Relaxed surfaces of SnSb2Bi2 (R-3m)

Miller indices refer to the conventional cell with roughly a = 4.4 Å, c = 27.5 Å. A slab's termination, or an adsorbate's site, needn't be the most stable one. Unless it was free, the lattice is the bulk crystal's, which may come from another functional.

A (0001) slab (4 Bi, 4 Sb and 2 Sn atoms), relaxed in r2SCAN+rVV10 with the first 4 atoms held:
10
Lattice="4.4492 0 0 -2.2246 3.8531 0 0 0 30.3877" pbc="T T F"
Sb 0 0 12.39
Bi 2.225 1.284 14.213
Bi 0 2.569 16.175
Sb 0 0 17.998
Bi 0 0 7.165
Sb 2.225 1.284 8.769
Sn 0 2.569 10.865
Sn 2.225 1.284 19.522
Sb 0 2.569 21.619
Bi 0 0 23.223

A (20-25) slab (12 Bi, 12 Sb and 6 Sn atoms), relaxed in r2SCAN+rVV10 with the first 10 atoms held:
30
Lattice="4.4492 0 0 -2.2246 19.0076 0 0 0 23.6076" pbc="T T F"
Sb 2.225 1.137 10.938
Bi 0 5.133 10.868
Sn 2.225 8.853 10.897
Bi 0 12.573 10.926
Sb 2.225 16.569 10.857
Sn 0 0 12.71
Bi 2.225 3.72 12.74
Sb 0 7.716 12.67
Bi 0 15.288 12.681
Sb 2.225 11.291 12.751
Bi 2.232 3.779 7.012
Bi 2.237 11.307 7.038
Sb 0.01 15.199 7.041
Sn 0.005 7.57 7.068
Sb -2.215 18.925 7.153
Sb 2.228 6.312 8.528
Sb 0.014 10.077 8.622
Bi 2.235 13.975 8.609
Sn 0.009 17.689 8.557
Bi 0.008 2.446 8.685
Bi 2.217 6.407 14.923
Bi 2.214 13.886 14.999
Sb -0.014 17.783 14.986
Sb -0.004 2.541 15.079
Sn -0.009 10.171 15.051
Sn 2.22 1.283 16.54
Sb 2.215 8.936 16.455
Bi -0.007 5.074 16.596
Sb -0.01 12.661 16.566
Bi 2.212 16.554 16.569

A (01-15) slab (10 Bi, 10 Sb and 5 Sn atoms), relaxed in r2SCAN+rVV10:
25
Lattice="4.4492 0 0 2.2246 11.0115 0 0 0 27.1202" pbc="T T F"
Bi 2.226 10.779 7.117
Sb 4.46 8.538 7.304
Sb 4.455 4.33 7.352
Bi 2.231 2.082 7.47
Sn 2.227 6.384 7.502
Bi 4.45 8.539 10.274
Bi 2.226 10.875 10.295
Sb 2.222 2.104 10.446
Sn 4.451 4.206 10.353
Sb 2.224 6.279 10.455
Bi 2.225 6.328 13.512
Sn 2.225 2.023 13.56
Sb 4.447 4.13 13.567
Bi 4.448 8.73 13.608
Sb 2.227 10.928 13.553
Sb 2.227 1.942 16.674
Sb 4.45 8.779 16.665
Bi 4.448 4.183 16.825
Bi 2.224 6.519 16.846
Sn 2.222 10.851 16.767
Bi 2.219 1.964 19.65
Sn 4.446 8.673 19.618
Sb 2.214 6.52 19.816
Sb 2.219 10.727 19.769
Bi 4.448 4.278 20.003

A (01-12) slab (8 Bi, 8 Sb and 4 Sn atoms), relaxed in r2SCAN+rVV10:
20
Lattice="4.4492 0 0 0 9.3065 0 0 0 28.5808" pbc="T T F"
Bi 0 1.951 7.304
Sb 2.225 0.11 8.046
Sn 0 7.01 8.808
Sb 2.225 5.15 9.422
Bi 0 3.006 10.218
Bi 2.225 0.866 10.966
Sb 0 7.968 11.604
Sn 2.225 6.056 12.278
Sb 0 4.113 13.301
Bi 2.225 2.164 14.004
Bi 0 9.004 14.577
Sb 2.225 7.056 15.279
Sn 0 5.112 16.303
Sb 2.225 3.2 16.977
Bi 0 0.996 17.615
Bi 2.225 8.163 18.363
Sb 0 6.019 19.159
Sn 2.225 4.158 19.772
Sb 0 1.751 20.535
Bi 2.225 9.217 21.276
